Relaxed crystal structures

AgNiF6 (P-1), relaxed in r2SCAN+U:
{"group": "P-1", "cell": {"a": 4.885, "b": 4.897, "c": 5.298, "alpha": 90.03, "beta": 116.67, "gamma": 118.17}, "sites": [["Ag", "1a", 0, 0, 0], ["Ni", "1g", 0, 0.5, 0.5], ["F", "2i", 0.1455, 0.4165, 0.2617], ["F", "2i", 0.1524, 0.2662, 0.7316], ["F", "2i", 0.4774, 0.8809, 0.7408]]}

NiAuF6 (R-3), relaxed in HSE06:
{"group": "R-3", "cell": {"a": 5.151, "c": 13.873}, "sites": [["Ni", "3a", 0, 0, 0], ["Au", "3b", 0, 0, 0.5], ["F", "18f", -0.0007, 0.3694, 0.7497]]}

KNiF6 (R-3m), relaxed in r2SCAN+U:
{"group": "R-3m", "cell": {"a": 7.189, "c": 7.097}, "sites": [["K", "3a", 0, 0, 0], ["Ni", "3b", 0, 0, 0.5], ["F", "18h", 0.1144, 0.8856, 0.6464]]}

KNiF6 (R-3m), relaxed in r2SCAN+U:
{"group": "R-3m", "cell": {"a": 7.242, "c": 7.288}, "sites": [["K", "3a", 0, 0, 0], ["Ni", "3b", 0, 0, 0.5], ["F", "18h", 0.1186, 0.8814, 0.651]]}

NiAuF6 (P-1), relaxed in r2SCAN+U:
{"group": "P-1", "cell": {"a": 4.96, "b": 5.18, "c": 5.275, "alpha": 106.63, "beta": 110.1, "gamma": 104.86}, "sites": [["Ni", "1a", 0, 0, 0], ["Au", "1h", 0.5, 0.5, 0.5], ["F", "2i", 0.0882, 0.2559, 0.4317], ["F", "2i", 0.257, 0.4275, 0.0882], ["F", "2i", 0.4221, 0.0481, 0.2364]]}
